Relaxed structures: Co2Si on Ge(001)

The contact is strained to fit the semiconductor's face, in one or more orientations, and the learned potential PET-MAD chose the terminations. DFT then relaxed each cell, with the semiconductor's middle held.

A periodic cell with two interfaces (Co96Ge90Si47), relaxed in r2SCAN:
233
Lattice="8.0266 0 0 0 12.0399 0 2.8489 4.015 36.7549" pbc="T T T"
Ge 0 2.007 0
Ge 4.013 2.007 0
Ge 0 6.02 0
Ge 4.013 6.02 0
Ge 0 10.033 0
Ge 4.013 10.033 0
Ge 2.007 2.007 1.419
Ge 6.02 2.007 1.419
Ge 2.007 6.02 1.419
Ge 6.02 6.02 1.419
Ge 2.007 10.033 1.419
Ge 6.02 10.033 1.419
Ge 2.007 4.013 2.838
Ge 6.02 4.013 2.838
Ge 2.007 8.027 2.838
Ge 6.02 8.027 2.838
Ge 2.007 12.04 2.838
Ge 6.02 12.04 2.838
Ge 4.013 4.013 4.257
Ge 8.027 4.013 4.257
Ge 4.013 8.027 4.257
Ge 8.027 8.027 4.257
Ge 4.013 12.04 4.257
Ge 8.027 12.04 4.257
Ge 4.116 2.025 5.61
Ge 7.955 2.056 5.692
Ge 4.085 6.031 5.677
Ge 4.007 10.013 5.654
Ge 7.851 9.966 5.718
Ge 8.122 6.026 5.837
Ge 2.099 2.335 6.913
Ge 1.955 9.672 6.969
Ge 5.967 2.036 7.239
Ge 6.015 6.037 7.218
Ge 2.243 6.123 7.286
Ge 5.856 9.952 7.292
Ge 1.699 12.06 7.453
Ge 2.716 4.079 8.703
Ge 5.77 4.068 8.767
Ge 5.649 7.925 8.827
Ge 5.712 12.036 8.752
Ge 2.718 8.133 8.933
Ge 8.243 3.286 9.161
Ge 3.092 11.491 9.273
Ge 8.273 12.629 9.266
Co 4.266 3.586 10.577
Co 1.545 4.365 10.785
Co 6.849 8.27 10.793
Co 4.338 12.454 10.847
Co 1.607 7.666 10.94
Co 4.268 7.908 10.925
Ge 8.548 9.821 10.897
Co 6.91 11.729 10.894
Co 5.603 5.92 10.976
Co 3.072 9.992 11.013
Co 6.932 3.956 11.063
Si 7.945 6.181 11.129
Si 5.927 1.893 11.181
Co 8.406 1.974 11.155
Si 2.651 2.107 11.199
Si 3.223 5.81 11.158
Si 5.341 10.131 11.208
Co 1.638 11.946 11.18
Si 8.556 3.701 12.828
Si 5.342 4.07 12.775
Si 5.895 7.681 12.805
Co 4.31 2.034 12.926
Co 2.863 3.937 12.896
Co 1.587 5.983 12.928
Si 2.777 7.955 12.89
Co 6.958 10.015 12.925
Si 3.208 11.64 12.903
Co 8.152 7.909 12.998
Co 1.629 9.955 13.021
Co 5.488 11.944 12.999
Si 8.128 12 12.953
Co 7.005 2.018 13.124
Co 7.022 5.537 13.123
Co 4.301 6.117 13.112
Co 1.758 1.518 13.231
Co 4.401 9.487 13.159
Si 5.585 1.897 14.925
Co 6.809 3.842 14.925
Co 4.3 4.113 14.873
Co 9.138 4.494 14.908
Si 2.902 5.925 14.918
Co 1.61 8.046 14.901
Co 6.412 8.569 14.894
Si 8.278 9.883 14.893
Co 6.953 12.083 14.936
Co 3.756 12.571 14.908
Si 2.72 2.573 14.962
Si 8.002 6.52 14.95
Co 4.126 7.851 14.987
Co 3.036 10.056 15.047
Si 5.299 10.572 14.965
Co 1.439 11.816 14.952
Co 8.41 2.028 15.11
Co 5.747 6.074 15.081
Co 4.292 2.229 16.831
Si 5.529 4.156 16.826
Co 1.611 6.227 16.832
Co 8.019 8.022 16.826
Co 6.965 10.24 16.832
Co 2.025 13.497 16.84
Co 6.793 1.959 16.878
Si 8.456 3.499 16.891
Co 2.67 4.021 16.85
Co 7.365 5.478 16.887
Co 4.135 5.969 16.871
Si 5.792 7.508 16.877
Si 2.84 8.161 16.853
Co 4.684 9.488 16.875
Co 1.455 9.976 16.863
Si 3.119 11.504 16.859
Co 5.341 12.042 16.854
Si 8.201 12.168 16.856
Si 2.63 2.558 18.734
Co 4.298 4.091 18.747
Co 6.424 8.592 18.749
Si 5.315 10.58 18.744
Co 3.731 12.622 18.731
Co 8.439 14.07 18.746
Co 6.808 3.82 18.785
Co 9.085 4.608 18.754
Si 2.907 5.918 18.78
Co 5.755 6.041 18.787
Si 7.972 6.587 18.762
Co 4.132 7.846 18.789
Co 1.609 8.113 18.755
Si 8.249 9.933 18.777
Co 3.081 10.061 18.778
Co 1.466 11.86 18.78
Co 6.976 12.112 18.755
Si 5.573 13.926 18.791
Co 2.72 4.03 20.533
Co 5.365 12.028 20.541
Si 8.452 3.475 20.623
Co 8.061 8.027 20.581
Si 3.113 11.54 20.645
Si 5.521 4.179 20.704
Co 7.378 5.496 20.713
Co 4.14 6.029 20.717
Co 1.628 6.271 20.677
Si 5.816 7.506 20.665
Si 2.823 8.2 20.726
Co 4.689 9.506 20.686
Co 9.484 10.034 20.71
Co 6.963 10.245 20.68
Si 8.2 12.164 20.709
Co 1.989 13.56 20.699
Co 6.826 13.999 20.706
Co 4.303 14.27 20.696
Co 9.372 4.515 22.404
Co 4.144 4.086 22.536
Co 6.732 8.53 22.503
Co 6.792 12.059 22.546
Co 4.075 12.518 22.485
Co 5.689 6.126 22.624
Co 9.469 8.124 22.615
Co 2.987 10.147 22.565
Co 8.293 14.145 22.648
Co 6.846 4.026 22.709
Si 2.938 6.105 22.672
Co 4.166 8.031 22.664
Si 8.295 10.125 22.678
Si 5.262 10.383 22.731
Co 9.517 12.059 22.674
Si 5.69 14.1 22.714
Si 2.59 14.397 22.732
Si 7.933 6.417 22.753
Si 8.473 3.873 24.403
Si 5.803 7.846 24.425
Co 2.717 4.022 24.459
Si 5.284 4.155 24.46
Co 9.483 6.108 24.493
Si 2.634 8.159 24.545
Si 3.132 11.842 24.46
Si 7.942 12.169 24.464
Co 4.199 14.135 24.502
Co 4.196 6.266 24.62
Co 9.531 10.241 24.588
Co 5.463 12.097 24.618
Co 8.115 8.04 24.709
Co 4.237 9.721 24.699
Co 6.836 10.114 24.658
Co 9.567 13.665 24.751
Co 6.86 14.371 24.88
Co 6.854 5.708 24.957
Ge 2.817 5.44 26.379
Ge 2.827 14.714 26.402
Ge 8.349 9.997 26.611
Ge 8.366 6.073 26.741
Ge 5.372 10.1 26.655
Ge 5.341 14.022 26.72
Ge 5.329 6.026 26.813
Ge 8.327 14.013 26.808
Ge 8.775 4.029 28.24
Ge 4.988 8.101 28.167
Ge 8.738 8.067 28.18
Ge 4.964 12.025 28.179
Ge 8.719 11.959 28.165
Ge 4.981 3.986 28.26
Ge 2.855 8.045 29.499
Ge 2.826 12.039 29.497
Ge 2.857 4.013 29.597
Ge 6.855 8.051 29.737
Ge 6.854 12.019 29.734
Ge 6.88 4.014 29.78
Ge 2.855 6.041 31.016
Ge 2.848 10.041 30.998
Ge 2.845 14.03 31.021
Ge 6.864 6.041 31.122
Ge 6.858 10.036 31.135
Ge 6.865 14.027 31.123
Ge 4.856 6.022 32.498
Ge 8.869 6.022 32.498
Ge 4.856 10.035 32.498
Ge 8.869 10.035 32.498
Ge 4.856 14.048 32.498
Ge 8.869 14.048 32.498
Ge 4.856 4.015 33.917
Ge 8.869 4.015 33.917
Ge 4.856 8.028 33.917
Ge 8.869 8.028 33.917
Ge 4.856 12.042 33.917
Ge 8.869 12.042 33.917
Ge 2.849 4.015 35.336
Ge 6.862 4.015 35.336
Ge 2.849 8.028 35.336
Ge 6.862 8.028 35.336
Ge 2.849 12.042 35.336
Ge 6.862 12.042 35.336
